Relaxed structures from a DFT study of O2 adsorbed on Ru(0001) precovered with 2.9 C2H5 per nm²

They can include metastable forms and reference structures, such as a clean host or a free molecule. Learned potentials proposed many of the starting structures, and made any amorphous part.

A slab (C6H15O2Ru64), relaxed in rev-vdW-DF2 with the first 32 atoms held:
87
Lattice="10.8425 0 0 -5.4212 9.3898 0 0 0 22.5" pbc="T T F"
Ru 0 1.565 6
Ru 2.711 1.565 6
Ru 5.421 1.565 6
Ru 8.132 1.565 6
Ru -1.355 3.912 6
Ru 1.355 3.912 6
Ru 4.066 3.912 6
Ru 6.777 3.912 6
Ru -2.711 6.26 6
Ru 0 6.26 6
Ru 2.711 6.26 6
Ru 5.421 6.26 6
Ru -4.066 8.607 6
Ru -1.355 8.607 6
Ru 1.355 8.607 6
Ru 4.066 8.607 6
Ru 1.355 0.783 8.138
Ru 4.066 0.783 8.138
Ru 6.777 0.783 8.138
Ru 9.487 0.783 8.138
Ru 0 3.13 8.138
Ru 2.711 3.13 8.138
Ru 5.421 3.13 8.138
Ru 8.132 3.13 8.138
Ru -1.355 5.477 8.138
Ru 1.355 5.477 8.138
Ru 4.066 5.477 8.138
Ru 6.777 5.477 8.138
Ru -2.711 7.825 8.138
Ru 0 7.825 8.138
Ru 2.711 7.825 8.138
Ru 5.421 7.825 8.138
Ru 4.075 8.607 10.249
Ru 8.163 1.542 10.271
Ru -0.004 1.551 10.267
Ru 2.729 1.558 10.264
Ru 5.418 1.56 10.257
Ru -1.348 3.912 10.254
Ru 1.362 3.914 10.258
Ru 4.073 3.914 10.272
Ru 6.776 3.919 10.262
Ru -2.715 6.252 10.258
Ru 0.004 6.259 10.277
Ru 2.71 6.257 10.264
Ru 5.431 6.255 10.274
Ru -4.069 8.601 10.267
Ru -1.36 8.615 10.279
Ru 1.356 8.596 10.261
Ru 1.369 0.785 12.346
Ru 6.744 0.805 12.323
Ru 5.409 3.141 12.308
Ru 8.111 3.083 12.33
Ru 0.016 3.214 12.322
Ru 2.753 3.153 12.336
Ru 4.091 5.472 12.319
Ru -2.698 7.792 12.318
Ru 5.36 7.851 12.309
Ru 4.004 0.81 12.397
Ru 9.452 0.828 12.399
Ru -1.337 5.424 12.361
Ru 6.777 5.487 12.371
Ru 0.037 7.843 12.374
Ru 2.686 7.761 12.371
Ru 1.305 5.526 12.53
O -0.089 4.625 13.772
O 1.369 7.17 13.773
C 2.826 1.038 14.224
C 8.703 1.719 14.233
H 1.712 0.709 14.261
H 8.403 2.834 14.261
H 6.653 0.784 14.389
H 2.55 3.288 14.359
H -2.72 7.477 14.415
C 6.843 5.679 14.516
H 3.278 0.241 14.838
H 9.637 1.766 14.822
H -4.454 7.798 14.836
C 2.914 2.385 14.94
H 7.586 4.947 14.869
H 5.859 5.385 14.918
C 7.615 0.937 14.964
C -3.627 7.078 14.964
H 3.946 2.61 15.242
H 2.531 9.319 15.241
H 2.258 2.419 15.829
H 7.268 1.47 15.869
H -3.302 7.123 16.022

A slab (C6H15O2Ru64), relaxed in rev-vdW-DF2 with the first 32 atoms held:
87
Lattice="10.8425 0 0 -5.4212 9.3898 0 0 0 22.5" pbc="T T F"
Ru 0 1.565 6
Ru 2.711 1.565 6
Ru 5.421 1.565 6
Ru 8.132 1.565 6
Ru -1.355 3.912 6
Ru 1.355 3.912 6
Ru 4.066 3.912 6
Ru 6.777 3.912 6
Ru -2.711 6.26 6
Ru 0 6.26 6
Ru 2.711 6.26 6
Ru 5.421 6.26 6
Ru -4.066 8.607 6
Ru -1.355 8.607 6
Ru 1.355 8.607 6
Ru 4.066 8.607 6
Ru 1.355 0.783 8.138
Ru 4.066 0.783 8.138
Ru 6.777 0.783 8.138
Ru 9.487 0.783 8.138
Ru 0 3.13 8.138
Ru 2.711 3.13 8.138
Ru 5.421 3.13 8.138
Ru 8.132 3.13 8.138
Ru -1.355 5.477 8.138
Ru 1.355 5.477 8.138
Ru 4.066 5.477 8.138
Ru 6.777 5.477 8.138
Ru -2.711 7.825 8.138
Ru 0 7.825 8.138
Ru 2.711 7.825 8.138
Ru 5.421 7.825 8.138
Ru 6.777 3.906 10.246
Ru -0.007 6.255 10.248
Ru -4.051 8.614 10.25
Ru 4.068 8.61 10.245
Ru 0.01 1.566 10.263
Ru 2.714 1.569 10.261
Ru 5.432 1.561 10.255
Ru 8.12 1.555 10.279
Ru -1.352 3.925 10.274
Ru 1.353 3.908 10.266
Ru 4.066 3.909 10.279
Ru -2.687 6.255 10.266
Ru 2.716 6.256 10.262
Ru 5.407 6.257 10.264
Ru -1.36 8.598 10.275
Ru 1.368 8.607 10.281
Ru 6.812 0.792 12.332
Ru 9.448 0.775 12.31
Ru 0.034 3.086 12.319
Ru 6.699 5.431 12.306
Ru 1.366 5.473 12.324
Ru -2.729 7.839 12.342
Ru 0.009 7.829 12.332
Ru 5.402 7.862 12.326
Ru 1.333 0.723 12.392
Ru 4.09 0.858 12.353
Ru 2.694 3.049 12.393
Ru 8.171 3.115 12.357
Ru -1.405 5.395 12.39
Ru 4.12 5.494 12.382
Ru 2.651 7.781 12.374
Ru 5.374 3.15 12.532
O 3.979 2.284 13.778
O 5.446 4.796 13.772
C 1.473 7.098 14.064
C -4.07 8.728 14.072
H 8.155 3.505 14.245
H 1.312 5.956 14.205
H 0.402 7.51 14.232
H -3.163 8.008 14.218
H 5.882 8.013 14.246
C -1.943 4.401 14.251
H -0.065 3.272 14.622
H -2.575 5.142 14.769
C -0.776 3.961 15.135
C 1.386 0.237 15.322
H 2.238 0.932 15.283
H 3.243 7.055 15.342
C 2.245 7.517 15.331
H 0.462 0.828 15.39
H 2.37 8.608 15.363
H -0.183 4.824 15.471
H -1.13 3.417 16.031
H 1.708 7.201 16.242
H -3.947 9.019 16.24

A slab (C6H15O2Ru64), relaxed in rev-vdW-DF2 with the first 32 atoms held:
87
Lattice="10.8425 0 0 -5.4212 9.3898 0 0 0 22.5" pbc="T T F"
Ru 0 1.565 6
Ru 2.711 1.565 6
Ru 5.421 1.565 6
Ru 8.132 1.565 6
Ru -1.355 3.912 6
Ru 1.355 3.912 6
Ru 4.066 3.912 6
Ru 6.777 3.912 6
Ru -2.711 6.26 6
Ru 0 6.26 6
Ru 2.711 6.26 6
Ru 5.421 6.26 6
Ru -4.066 8.607 6
Ru -1.355 8.607 6
Ru 1.355 8.607 6
Ru 4.066 8.607 6
Ru 1.355 0.783 8.138
Ru 4.066 0.783 8.138
Ru 6.777 0.783 8.138
Ru 9.487 0.783 8.138
Ru 0 3.13 8.138
Ru 2.711 3.13 8.138
Ru 5.421 3.13 8.138
Ru 8.132 3.13 8.138
Ru -1.355 5.477 8.138
Ru 1.355 5.477 8.138
Ru 4.066 5.477 8.138
Ru 6.777 5.477 8.138
Ru -2.711 7.825 8.138
Ru 0 7.825 8.138
Ru 2.711 7.825 8.138
Ru 5.421 7.825 8.138
Ru 2.718 1.559 10.247
Ru -2.711 6.258 10.241
Ru 1.371 8.598 10.23
Ru 8.141 1.547 10.286
Ru 0.001 1.56 10.26
Ru 5.424 1.556 10.26
Ru -1.353 3.909 10.261
Ru 1.368 3.909 10.266
Ru 4.069 3.914 10.272
Ru 6.789 3.928 10.284
Ru 5.437 6.245 10.27
Ru 0.003 6.266 10.284
Ru 2.708 6.271 10.285
Ru -4.056 8.602 10.274
Ru -1.354 8.594 10.267
Ru 4.05 8.611 10.286
Ru 1.371 0.775 12.329
Ru 2.752 3.104 12.341
Ru 5.443 3.074 12.293
Ru -0.008 3.197 12.334
Ru 4.079 5.515 12.348
Ru -2.669 7.783 12.314
Ru 5.396 7.843 12.322
Ru 3.989 0.803 12.38
Ru 6.74 0.843 12.363
Ru 9.508 0.85 12.385
Ru 8.087 3.097 12.355
Ru 1.298 5.413 12.364
Ru -1.297 5.488 12.393
Ru 6.708 5.499 12.388
Ru -0.074 7.832 12.38
Ru 2.753 7.795 12.394
O 1.343 8.618 13.545
O -0.009 4.672 13.765
C 2.806 1.515 14.079
H 1.741 1.096 14.246
H 2.632 2.652 14.242
C 5.583 5.597 14.246
H 7.91 2.881 14.347
H 4.447 5.364 14.267
C 9.29 1.113 14.514
H 5.406 7.809 14.482
H 8.61 0.298 14.809
H 5.969 4.731 14.814
H 10.276 0.913 14.966
C 8.766 2.462 14.98
H -1.301 3.235 15.041
C 5.77 6.896 15.028
C 3.598 1.067 15.322
H 4.603 1.513 15.322
H -4.012 7.073 15.26
H -1.703 9.364 15.332
H 8.255 2.393 15.96
H 5.189 6.901 15.969
H 3.081 1.37 16.25

A slab (C6H15O2Ru64), relaxed in rev-vdW-DF2 with the first 32 atoms held:
87
Lattice="10.8425 0 0 -5.4212 9.3898 0 0 0 22.5" pbc="T T F"
Ru 0 1.565 6
Ru 2.711 1.565 6
Ru 5.421 1.565 6
Ru 8.132 1.565 6
Ru -1.355 3.912 6
Ru 1.355 3.912 6
Ru 4.066 3.912 6
Ru 6.777 3.912 6
Ru -2.711 6.26 6
Ru 0 6.26 6
Ru 2.711 6.26 6
Ru 5.421 6.26 6
Ru -4.066 8.607 6
Ru -1.355 8.607 6
Ru 1.355 8.607 6
Ru 4.066 8.607 6
Ru 1.355 0.783 8.138
Ru 4.066 0.783 8.138
Ru 6.777 0.783 8.138
Ru 9.487 0.783 8.138
Ru 0 3.13 8.138
Ru 2.711 3.13 8.138
Ru 5.421 3.13 8.138
Ru 8.132 3.13 8.138
Ru -1.355 5.477 8.138
Ru 1.355 5.477 8.138
Ru 4.066 5.477 8.138
Ru 6.777 5.477 8.138
Ru -2.711 7.825 8.138
Ru 0 7.825 8.138
Ru 2.711 7.825 8.138
Ru 5.421 7.825 8.138
Ru 6.78 3.923 10.243
Ru -1.349 8.601 10.245
Ru -0.004 1.557 10.25
Ru 2.722 1.569 10.284
Ru 5.411 1.565 10.281
Ru 8.167 1.562 10.276
Ru -1.365 3.896 10.262
Ru 1.377 3.911 10.267
Ru 4.064 3.924 10.26
Ru 2.716 6.247 10.266
Ru -2.717 6.276 10.264
Ru 0.014 6.269 10.274
Ru 5.427 6.259 10.266
Ru -4.063 8.601 10.291
Ru 1.348 8.588 10.275
Ru 4.071 8.614 10.272
Ru 6.799 0.791 12.309
Ru 5.391 3.142 12.335
Ru 8.086 3.139 12.331
Ru -0.02 3.202 12.321
Ru -1.309 5.418 12.344
Ru 4.037 5.475 12.313
Ru 5.462 7.778 12.324
Ru 9.44 0.709 12.385
Ru 1.331 0.813 12.351
Ru 4.066 0.83 12.366
Ru 2.705 3.041 12.405
Ru 1.289 5.449 12.397
Ru 6.781 5.472 12.39
Ru -2.799 7.769 12.391
Ru 0.053 7.792 12.377
Ru 2.711 7.83 12.356
O -1.357 8.585 13.524
O -0.032 4.702 13.767
C 6.769 4.087 14.066
H 5.875 3.374 14.238
H 7.68 3.374 14.204
C 3.187 9.21 14.215
H 6.568 0.825 14.339
H 1.405 1.203 14.264
C 2.016 2.195 14.285
H 2.973 8.076 14.28
H 1.271 2.91 14.668
H 4.129 9.256 14.792
C 7.478 0.537 14.953
H 3.837 1.2 15.042
C 3.107 1.968 15.339
C 6.806 4.953 15.341
H -3.14 5.589 15.348
H 7.835 1.475 15.399
H 5.923 5.606 15.386
H 3.654 2.906 15.52
H 1.615 9.292 15.741
H 6.819 4.321 16.246
H 2.66 1.648 16.297

A slab (C6H15O2Ru64), relaxed in rev-vdW-DF2 with the first 32 atoms held:
87
Lattice="10.8425 0 0 -5.4212 9.3898 0 0 0 22.5" pbc="T T F"
Ru 0 1.565 6
Ru 2.711 1.565 6
Ru 5.421 1.565 6
Ru 8.132 1.565 6
Ru -1.355 3.912 6
Ru 1.355 3.912 6
Ru 4.066 3.912 6
Ru 6.777 3.912 6
Ru -2.711 6.26 6
Ru 0 6.26 6
Ru 2.711 6.26 6
Ru 5.421 6.26 6
Ru -4.066 8.607 6
Ru -1.355 8.607 6
Ru 1.355 8.607 6
Ru 4.066 8.607 6
Ru 1.355 0.783 8.138
Ru 4.066 0.783 8.138
Ru 6.777 0.783 8.138
Ru 9.487 0.783 8.138
Ru 0 3.13 8.138
Ru 2.711 3.13 8.138
Ru 5.421 3.13 8.138
Ru 8.132 3.13 8.138
Ru -1.355 5.477 8.138
Ru 1.355 5.477 8.138
Ru 4.066 5.477 8.138
Ru 6.777 5.477 8.138
Ru -2.711 7.825 8.138
Ru 0 7.825 8.138
Ru 2.711 7.825 8.138
Ru 5.421 7.825 8.138
Ru 0.006 1.561 10.23
Ru -1.364 8.59 10.224
Ru 2.724 1.549 10.289
Ru 5.41 1.54 10.276
Ru 8.163 1.555 10.258
Ru -1.348 3.894 10.266
Ru 1.353 3.916 10.273
Ru 4.068 3.928 10.262
Ru 6.784 3.927 10.286
Ru 5.438 6.247 10.26
Ru -2.717 6.268 10.255
Ru 0.014 6.265 10.285
Ru 2.712 6.255 10.27
Ru -4.036 8.607 10.281
Ru 1.357 8.593 10.28
Ru 4.063 8.617 10.277
Ru 1.27 0.823 12.306
Ru 6.845 0.791 12.339
Ru 2.73 3.098 12.332
Ru 5.414 3.098 12.302
Ru 8.108 3.132 12.323
Ru 2.654 7.78 12.312
Ru 5.456 7.862 12.326
Ru 9.45 0.809 12.397
Ru 4.051 0.882 12.43
Ru 0.028 3.173 12.386
Ru -1.326 5.418 12.354
Ru 1.27 5.488 12.402
Ru 4.095 5.52 12.351
Ru 6.718 5.532 12.395
Ru -2.76 7.803 12.38
Ru 0.048 7.827 12.378
O -1.352 8.569 13.553
O -0.032 4.668 13.764
C 4.021 2.25 14.109
H 7.163 0.711 14.25
C 8.287 1.006 14.227
H 4.961 2.908 14.23
H 3.16 3.029 14.211
C 5.578 5.707 14.247
H 4.447 5.432 14.263
H 8.113 3.26 14.373
H 5.35 7.931 14.437
H 8.697 0.178 14.832
H 5.993 4.876 14.843
C 8.416 2.34 14.96
C 5.705 7.026 15.005
H -1.391 2.53 15.27
H -4.091 7.228 15.278
H 3.008 0.87 15.448
C 3.936 1.459 15.423
H 4.776 0.755 15.506
H 7.754 2.388 15.846
H 5.082 7.036 15.92
H 3.947 2.134 16.295

A slab (C6H15O2Ru64), relaxed in rev-vdW-DF2 with the first 32 atoms held:
87
Lattice="10.8425 0 0 -5.4212 9.3898 0 0 0 27.5" pbc="T T F"
Ru 0 1.565 6
Ru 2.711 1.565 6
Ru 5.421 1.565 6
Ru 8.132 1.565 6
Ru -1.355 3.912 6
Ru 1.355 3.912 6
Ru 4.066 3.912 6
Ru 6.777 3.912 6
Ru -2.711 6.26 6
Ru 0 6.26 6
Ru 2.711 6.26 6
Ru 5.421 6.26 6
Ru -4.066 8.607 6
Ru -1.355 8.607 6
Ru 1.355 8.607 6
Ru 4.066 8.607 6
Ru 1.355 0.783 8.138
Ru 4.066 0.783 8.138
Ru 6.777 0.783 8.138
Ru 9.487 0.783 8.138
Ru 0 3.13 8.138
Ru 2.711 3.13 8.138
Ru 5.421 3.13 8.138
Ru 8.132 3.13 8.138
Ru -1.355 5.477 8.138
Ru 1.355 5.477 8.138
Ru 4.066 5.477 8.138
Ru 6.777 5.477 8.138
Ru -2.711 7.825 8.138
Ru 0 7.825 8.138
Ru 2.711 7.825 8.138
Ru 5.421 7.825 8.138
Ru 4.075 8.608 10.249
Ru 8.163 1.542 10.271
Ru -0.004 1.551 10.267
Ru 2.729 1.558 10.264
Ru 5.418 1.56 10.257
Ru -1.348 3.912 10.254
Ru 1.362 3.914 10.258
Ru 4.073 3.914 10.271
Ru 6.776 3.919 10.262
Ru -2.715 6.253 10.258
Ru 0.004 6.259 10.277
Ru 2.71 6.257 10.264
Ru 5.43 6.255 10.274
Ru -4.069 8.601 10.267
Ru -1.36 8.614 10.279
Ru 1.356 8.596 10.261
Ru 1.368 0.785 12.345
Ru 6.744 0.805 12.323
Ru 5.409 3.141 12.308
Ru 8.111 3.083 12.33
Ru 0.016 3.214 12.322
Ru 2.754 3.153 12.336
Ru 4.091 5.472 12.319
Ru -2.698 7.792 12.318
Ru 5.36 7.851 12.309
Ru 4.005 0.811 12.397
Ru 9.452 0.827 12.399
Ru -1.337 5.424 12.361
Ru 6.777 5.488 12.372
Ru 0.037 7.843 12.374
Ru 2.686 7.762 12.371
Ru 1.306 5.526 12.531
O -0.089 4.625 13.771
O 1.369 7.17 13.773
C 2.825 1.04 14.223
C 8.703 1.718 14.234
H 1.711 0.71 14.258
H 8.403 2.834 14.262
H 6.654 0.781 14.391
H 2.558 3.292 14.356
H -2.699 7.471 14.415
C 6.849 5.682 14.517
H 3.277 0.243 14.838
H 9.637 1.766 14.822
H -4.43 7.805 14.841
C 2.91 2.386 14.939
H 7.585 4.943 14.87
H 5.863 5.398 14.919
C 7.616 0.936 14.966
C -3.609 7.078 14.965
H 2.534 9.319 15.244
H 3.941 2.607 15.251
H 2.246 2.423 15.823
H 7.268 1.47 15.87
H -3.28 7.119 16.022

A slab (C6H15O2Ru64), relaxed in rev-vdW-DF2 with the first 32 atoms held:
87
Lattice="10.8425 0 0 -5.4212 9.3898 0 0 0 27.5" pbc="T T F"
Ru 0 1.565 6
Ru 2.711 1.565 6
Ru 5.421 1.565 6
Ru 8.132 1.565 6
Ru -1.355 3.912 6
Ru 1.355 3.912 6
Ru 4.066 3.912 6
Ru 6.777 3.912 6
Ru -2.711 6.26 6
Ru 0 6.26 6
Ru 2.711 6.26 6
Ru 5.421 6.26 6
Ru -4.066 8.607 6
Ru -1.355 8.607 6
Ru 1.355 8.607 6
Ru 4.066 8.607 6
Ru 1.355 0.783 8.138
Ru 4.066 0.783 8.138
Ru 6.777 0.783 8.138
Ru 9.487 0.783 8.138
Ru 0 3.13 8.138
Ru 2.711 3.13 8.138
Ru 5.421 3.13 8.138
Ru 8.132 3.13 8.138
Ru -1.355 5.477 8.138
Ru 1.355 5.477 8.138
Ru 4.066 5.477 8.138
Ru 6.777 5.477 8.138
Ru -2.711 7.825 8.138
Ru 0 7.825 8.138
Ru 2.711 7.825 8.138
Ru 5.421 7.825 8.138
Ru 6.777 3.906 10.246
Ru -0.007 6.254 10.248
Ru -4.051 8.614 10.25
Ru 4.068 8.61 10.246
Ru 0.01 1.566 10.263
Ru 2.714 1.569 10.261
Ru 5.432 1.561 10.255
Ru 8.12 1.555 10.279
Ru -1.352 3.925 10.274
Ru 1.353 3.908 10.266
Ru 4.066 3.909 10.279
Ru -2.687 6.255 10.267
Ru 2.716 6.256 10.262
Ru 5.407 6.257 10.264
Ru -1.36 8.598 10.276
Ru 1.368 8.607 10.282
Ru 6.812 0.792 12.332
Ru 9.449 0.775 12.31
Ru 0.034 3.086 12.319
Ru 6.699 5.43 12.306
Ru 1.366 5.473 12.324
Ru -2.729 7.839 12.341
Ru 0.009 7.829 12.332
Ru 5.402 7.863 12.326
Ru 1.334 0.723 12.391
Ru 4.09 0.858 12.353
Ru 2.694 3.049 12.393
Ru 8.171 3.115 12.357
Ru -1.406 5.395 12.39
Ru 4.12 5.494 12.382
Ru 2.651 7.781 12.374
Ru 5.374 3.151 12.532
O 3.979 2.284 13.778
O 5.446 4.797 13.773
C 1.476 7.093 14.064
C -4.067 8.729 14.072
H 8.155 3.504 14.245
H 1.31 5.952 14.203
H 0.408 7.51 14.235
H -3.161 8.007 14.218
H 5.883 8.016 14.247
C -1.941 4.399 14.251
H -0.056 3.276 14.612
H -2.571 5.14 14.771
C -0.772 3.956 15.132
C 1.392 0.239 15.321
H 2.246 0.93 15.281
H 3.25 7.034 15.334
C 2.256 7.504 15.329
H 0.47 0.832 15.389
H 2.388 8.594 15.364
H -0.184 4.819 15.476
H -1.123 3.4 16.02
H 1.719 7.189 16.241
H -3.942 9.021 16.24

A slab (C6H15O2Ru64), relaxed in rev-vdW-DF2 with the first 32 atoms held:
87
Lattice="10.8425 0 0 -5.4212 9.3898 0 0 0 27.5" pbc="T T F"
Ru 0 1.565 6
Ru 2.711 1.565 6
Ru 5.421 1.565 6
Ru 8.132 1.565 6
Ru -1.355 3.912 6
Ru 1.355 3.912 6
Ru 4.066 3.912 6
Ru 6.777 3.912 6
Ru -2.711 6.26 6
Ru 0 6.26 6
Ru 2.711 6.26 6
Ru 5.421 6.26 6
Ru -4.066 8.607 6
Ru -1.355 8.607 6
Ru 1.355 8.607 6
Ru 4.066 8.607 6
Ru 1.355 0.783 8.138
Ru 4.066 0.783 8.138
Ru 6.777 0.783 8.138
Ru 9.487 0.783 8.138
Ru 0 3.13 8.138
Ru 2.711 3.13 8.138
Ru 5.421 3.13 8.138
Ru 8.132 3.13 8.138
Ru -1.355 5.477 8.138
Ru 1.355 5.477 8.138
Ru 4.066 5.477 8.138
Ru 6.777 5.477 8.138
Ru -2.711 7.825 8.138
Ru 0 7.825 8.138
Ru 2.711 7.825 8.138
Ru 5.421 7.825 8.138
Ru 2.718 1.559 10.247
Ru -2.71 6.258 10.241
Ru 1.371 8.598 10.23
Ru 8.141 1.547 10.285
Ru 0.001 1.56 10.26
Ru 5.424 1.556 10.26
Ru -1.353 3.909 10.261
Ru 1.368 3.909 10.266
Ru 4.069 3.914 10.272
Ru 6.789 3.928 10.284
Ru 5.437 6.245 10.27
Ru 0.003 6.266 10.284
Ru 2.708 6.271 10.285
Ru -4.055 8.602 10.274
Ru -1.354 8.593 10.267
Ru 4.051 8.611 10.286
Ru 1.371 0.776 12.329
Ru 2.752 3.105 12.341
Ru 5.443 3.074 12.293
Ru -0.008 3.198 12.334
Ru 4.08 5.516 12.349
Ru -2.669 7.783 12.314
Ru 5.397 7.843 12.322
Ru 3.989 0.803 12.38
Ru 6.739 0.843 12.363
Ru 9.508 0.85 12.385
Ru 8.087 3.097 12.355
Ru 1.298 5.413 12.364
Ru -1.297 5.488 12.393
Ru 6.708 5.498 12.388
Ru -0.073 7.832 12.38
Ru 2.753 7.795 12.394
O 1.344 8.618 13.545
O -0.009 4.672 13.765
C 2.806 1.516 14.078
H 1.74 1.099 14.246
H 2.633 2.653 14.242
C 5.585 5.595 14.247
H 7.911 2.884 14.346
H 4.449 5.364 14.268
C 9.288 1.113 14.514
H 5.415 7.808 14.482
H 8.606 0.299 14.809
H 5.971 4.729 14.815
H 10.273 0.912 14.967
C 8.766 2.463 14.979
H -1.299 3.235 15.041
C 5.776 6.894 15.029
C 3.596 1.066 15.322
H 4.602 1.51 15.322
H -4.006 7.068 15.261
H -1.707 9.363 15.331
H 8.254 2.395 15.958
H 5.194 6.901 15.969
H 3.08 1.37 16.249

A slab (C6H15O2Ru64), relaxed in rev-vdW-DF2 with the first 32 atoms held:
87
Lattice="10.8425 0 0 -5.4212 9.3898 0 0 0 27.5" pbc="T T F"
Ru 0 1.565 6
Ru 2.711 1.565 6
Ru 5.421 1.565 6
Ru 8.132 1.565 6
Ru -1.355 3.912 6
Ru 1.355 3.912 6
Ru 4.066 3.912 6
Ru 6.777 3.912 6
Ru -2.711 6.26 6
Ru 0 6.26 6
Ru 2.711 6.26 6
Ru 5.421 6.26 6
Ru -4.066 8.607 6
Ru -1.355 8.607 6
Ru 1.355 8.607 6
Ru 4.066 8.607 6
Ru 1.355 0.783 8.138
Ru 4.066 0.783 8.138
Ru 6.777 0.783 8.138
Ru 9.487 0.783 8.138
Ru 0 3.13 8.138
Ru 2.711 3.13 8.138
Ru 5.421 3.13 8.138
Ru 8.132 3.13 8.138
Ru -1.355 5.477 8.138
Ru 1.355 5.477 8.138
Ru 4.066 5.477 8.138
Ru 6.777 5.477 8.138
Ru -2.711 7.825 8.138
Ru 0 7.825 8.138
Ru 2.711 7.825 8.138
Ru 5.421 7.825 8.138
Ru 6.78 3.923 10.243
Ru -1.348 8.601 10.245
Ru -0.004 1.557 10.25
Ru 2.722 1.569 10.284
Ru 5.411 1.566 10.281
Ru 8.167 1.562 10.276
Ru -1.365 3.896 10.262
Ru 1.377 3.911 10.267
Ru 4.064 3.924 10.26
Ru 2.716 6.247 10.266
Ru -2.717 6.276 10.264
Ru 0.014 6.27 10.275
Ru 5.427 6.259 10.266
Ru -4.063 8.601 10.292
Ru 1.348 8.588 10.275
Ru 4.071 8.614 10.272
Ru 6.8 0.791 12.309
Ru 5.392 3.142 12.335
Ru 8.086 3.139 12.331
Ru -0.019 3.202 12.321
Ru -1.309 5.418 12.344
Ru 4.038 5.475 12.313
Ru 5.462 7.778 12.324
Ru 9.441 0.709 12.385
Ru 1.331 0.813 12.351
Ru 4.067 0.831 12.366
Ru 2.705 3.041 12.405
Ru 1.289 5.449 12.397
Ru 6.781 5.472 12.39
Ru -2.799 7.769 12.391
Ru 0.054 7.792 12.378
Ru 2.711 7.83 12.356
O -1.357 8.585 13.524
O -0.031 4.702 13.766
C 6.772 4.087 14.065
H 5.877 3.375 14.238
H 7.681 3.373 14.203
C 3.194 9.209 14.216
H 6.577 0.822 14.344
H 1.405 1.209 14.265
C 2.017 2.199 14.287
H 2.975 8.075 14.278
H 1.274 2.917 14.669
H 4.136 9.248 14.792
C 7.488 0.538 14.956
H 3.835 1.2 15.043
C 3.109 1.973 15.339
C 6.812 4.953 15.341
H -3.133 5.587 15.347
H 7.847 1.478 15.397
H 5.93 5.608 15.387
H 3.661 2.908 15.516
H 1.629 9.295 15.748
H 6.825 4.32 16.246
H 2.662 1.657 16.299

A slab (C6H15O2Ru64), relaxed in rev-vdW-DF2 with the first 32 atoms held:
87
Lattice="10.8425 0 0 -5.4212 9.3898 0 0 0 27.5" pbc="T T F"
Ru 0 1.565 6
Ru 2.711 1.565 6
Ru 5.421 1.565 6
Ru 8.132 1.565 6
Ru -1.355 3.912 6
Ru 1.355 3.912 6
Ru 4.066 3.912 6
Ru 6.777 3.912 6
Ru -2.711 6.26 6
Ru 0 6.26 6
Ru 2.711 6.26 6
Ru 5.421 6.26 6
Ru -4.066 8.607 6
Ru -1.355 8.607 6
Ru 1.355 8.607 6
Ru 4.066 8.607 6
Ru 1.355 0.783 8.138
Ru 4.066 0.783 8.138
Ru 6.777 0.783 8.138
Ru 9.487 0.783 8.138
Ru 0 3.13 8.138
Ru 2.711 3.13 8.138
Ru 5.421 3.13 8.138
Ru 8.132 3.13 8.138
Ru -1.355 5.477 8.138
Ru 1.355 5.477 8.138
Ru 4.066 5.477 8.138
Ru 6.777 5.477 8.138
Ru -2.711 7.825 8.138
Ru 0 7.825 8.138
Ru 2.711 7.825 8.138
Ru 5.421 7.825 8.138
Ru 0.007 1.56 10.231
Ru -2.712 6.255 10.25
Ru -1.352 8.597 10.239
Ru 2.711 1.547 10.281
Ru 5.419 1.541 10.269
Ru 8.151 1.553 10.262
Ru -1.352 3.905 10.265
Ru 1.348 3.921 10.272
Ru 4.067 3.924 10.26
Ru 6.793 3.93 10.29
Ru 5.439 6.246 10.268
Ru 0.01 6.258 10.286
Ru 2.71 6.26 10.273
Ru -4.059 8.616 10.253
Ru 1.362 8.604 10.262
Ru 4.067 8.616 10.273
Ru 1.301 0.804 12.307
Ru 6.807 0.769 12.342
Ru 2.72 3.096 12.333
Ru 5.414 3.098 12.3
Ru 8.114 3.138 12.332
Ru 2.669 7.786 12.302
Ru 5.442 7.865 12.319
Ru 9.447 0.809 12.393
Ru 4.049 0.856 12.364
Ru 0.008 3.17 12.369
Ru 1.33 5.446 12.4
Ru 4.078 5.52 12.354
Ru 6.686 5.493 12.393
Ru -2.669 7.809 12.351
Ru -0.043 7.854 12.382
Ru -1.321 5.548 12.49
O 0.043 4.619 13.755
O -1.381 7.178 13.768
C 4.01 2.19 14.087
C 8.275 1.004 14.221
H 7.159 0.688 14.256
H 4.942 2.832 14.268
H 3.155 2.95 14.255
H 4.44 5.437 14.277
C 5.579 5.664 14.252
H 8.067 3.262 14.356
H 5.42 7.892 14.437
H 8.709 0.189 14.827
H 5.966 4.819 14.848
C 8.392 2.346 14.942
C 5.774 6.981 14.999
H -1.416 2.554 15.244
H -4.008 7.155 15.228
H 4.729 0.482 15.267
H 2.969 0.684 15.275
C 3.923 1.23 15.291
H 7.733 2.393 15.83
H 5.188 7.013 15.937
H 3.99 1.787 16.242
